Relaxed structures: SrNb7O9

One point defect at a time was put into SrNb7O9: O vacancy (site 2 of 4); Nb vacancy (site 1 of 3); Nb vacancy (site 2 of 3). The perfect cell has 34 atoms. Its lattice was held, and the atoms relaxed.

SrNb7O9 (P4/mmm), relaxed in r2SCAN (VASP):
{"group": "P4/mmm", "cell": {"a": 4.189, "c": 12.315}, "sites": [["Nb", "1d", 0.5, 0.5, 0.5], ["Nb", "2h", 0.5, 0.5, 0.1657], ["Nb", "4i", 0, 0.5, 0.3267], ["O", "1c", 0.5, 0.5, 0], ["O", "2e", 0, 0.5, 0.5], ["O", "2g", 0, 0, 0.3332], ["O", "4i", 0, 0.5, 0.1557], ["Sr", "1a", 0, 0, 0]]}

SrNb7O9 (P4/mmm), relaxed in PBEsol (VASP):
{"group": "P4/mmm", "cell": {"a": 4.163, "c": 12.24}, "sites": [["Nb", "1d", 0.5, 0.5, 0.5], ["Nb", "2h", 0.5, 0.5, 0.1652], ["Nb", "4i", 0, 0.5, 0.3272], ["O", "1c", 0.5, 0.5, 0], ["O", "2e", 0, 0.5, 0.5], ["O", "2g", 0, 0, 0.3329], ["O", "4i", 0, 0.5, 0.1556], ["Sr", "1a", 0, 0, 0]]}

A neutral O vacancy (site 2 of 4) in SrNb7O9 (P4/mmm), 34-atom cell, relaxed in r2SCAN (VASP):
{"group": "Fmmm", "cell": {"a": 8.379, "b": 8.379, "c": 24.63}, "sites": [["Nb", "8h", 0, 0.2429, 0], ["Nb", "8i", 0, 0, 0.0839], ["Nb", "8i", 0, 0, 0.414], ["Nb", "16j", 0.25, 0.25, 0.0858], ["Nb", "16m", 0, 0.2489, 0.167], ["O", "4b", 0, 0, 0.5], ["O", "8c", 0, 0.25, 0.25], ["O", "8e", 0.25, 0.25, 0], ["O", "8i", 0, 0, 0.1723], ["O", "8i", 0, 0, 0.3281], ["O", "16j", 0.25, 0.25, 0.1716], ["O", "16n", 0.2487, 0, 0.4149], ["Sr", "8d", 0.25, 0, 0.25]]}

A neutral O vacancy (site 2 of 4) in SrNb7O9 (P4/mmm), 34-atom cell, relaxed in PBEsol (VASP):
{"group": "Fmmm", "cell": {"a": 8.326, "b": 8.326, "c": 24.481}, "sites": [["Nb", "8h", 0, 0.2415, 0], ["Nb", "8i", 0, 0, 0.0831], ["Nb", "8i", 0, 0, 0.4142], ["Nb", "16j", 0.25, 0.25, 0.0854], ["Nb", "16m", 0, 0.2485, 0.1672], ["O", "4b", 0, 0, 0.5], ["O", "8c", 0, 0.25, 0.25], ["O", "8e", 0.25, 0.25, 0], ["O", "8i", 0, 0, 0.1721], ["O", "8i", 0, 0, 0.3281], ["O", "16j", 0.25, 0.25, 0.1714], ["O", "16n", 0.2487, 0, 0.4147], ["Sr", "8d", 0.25, 0, 0.25]]}

A neutral Nb vacancy (site 1 of 3) in SrNb7O9 (P4/mmm), 34-atom cell, relaxed in r2SCAN (VASP):
{"group": "I4/mmm", "cell": {"a": 5.925, "c": 24.63}, "sites": [["Nb", "2a", 0, 0, 0], ["Nb", "4e", 0, 0, 0.1651], ["Nb", "4e", 0, 0, 0.3346], ["Nb", "16m", 0.247, 0.247, 0.0833], ["O", "4e", 0, 0, 0.2504], ["O", "8g", 0, 0.5, 0.0821], ["O", "8h", 0.2457, 0.2457, 0], ["O", "16m", 0.2492, 0.2492, 0.3298], ["Sr", "4d", 0, 0.5, 0.25]]}

A neutral Nb vacancy (site 1 of 3) in SrNb7O9 (P4/mmm), 34-atom cell, relaxed in PBEsol (VASP):
{"group": "I4/mmm", "cell": {"a": 5.887, "c": 24.481}, "sites": [["Nb", "2a", 0, 0, 0], ["Nb", "4e", 0, 0, 0.1654], ["Nb", "4e", 0, 0, 0.3341], ["Nb", "16m", 0.2478, 0.2478, 0.0833], ["O", "4e", 0, 0, 0.2502], ["O", "8g", 0, 0.5, 0.0823], ["O", "8h", 0.2465, 0.2465, 0], ["O", "16m", 0.2494, 0.2494, 0.3296], ["Sr", "4d", 0, 0.5, 0.25]]}

A neutral Nb vacancy (site 2 of 3) in SrNb7O9 (P4/mmm), 34-atom cell, relaxed in r2SCAN (VASP):
{"group": "I4mm", "cell": {"a": 5.925, "c": 24.63}, "sites": [["Nb", "2a", 0, 0, 0.2487], ["Nb", "2a", 0, 0, 0.4177], ["Nb", "2a", 0, 0, 0.5824], ["Nb", "2a", 0, 0, 0.7441], ["Nb", "2a", 0, 0, 0.9226], ["Nb", "8c", 0.2416, 0.2416, 0.6606], ["Nb", "8c", 0.2439, 0.2439, 0.3353], ["O", "2a", 0, 0, 0.5003], ["O", "2a", 0, 0, 0.9967], ["O", "4b", 0, 0.5, 0.1628], ["O", "4b", 0, 0.5, 0.3324], ["O", "8c", 0.2426, 0.2426, 0.5805], ["O", "8c", 0.2494, 0.2494, 0.9201], ["O", "8c", 0.25, 0.25, 0.2491], ["Sr", "4b", 0, 0.5, 0.0162]]}

A neutral Nb vacancy (site 2 of 3) in SrNb7O9 (P4/mmm), 34-atom cell, relaxed in PBEsol (VASP):
{"group": "I4mm", "cell": {"a": 5.887, "c": 24.481}, "sites": [["Nb", "2a", 0, 0, 0.2481], ["Nb", "2a", 0, 0, 0.4178], ["Nb", "2a", 0, 0, 0.5825], ["Nb", "2a", 0, 0, 0.7447], ["Nb", "2a", 0, 0, 0.9225], ["Nb", "8c", 0.2435, 0.2435, 0.6607], ["Nb", "8c", 0.2452, 0.2452, 0.3352], ["O", "2a", 0, 0, 0.5005], ["O", "2a", 0, 0, 0.9973], ["O", "4b", 0, 0.5, 0.1628], ["O", "4b", 0, 0.5, 0.3323], ["O", "8c", 0.2436, 0.2436, 0.5804], ["O", "8c", 0.2498, 0.2498, 0.92], ["O", "8c", 0.25, 0.25, 0.2489], ["Sr", "4b", 0, 0.5, 0.0165]]}
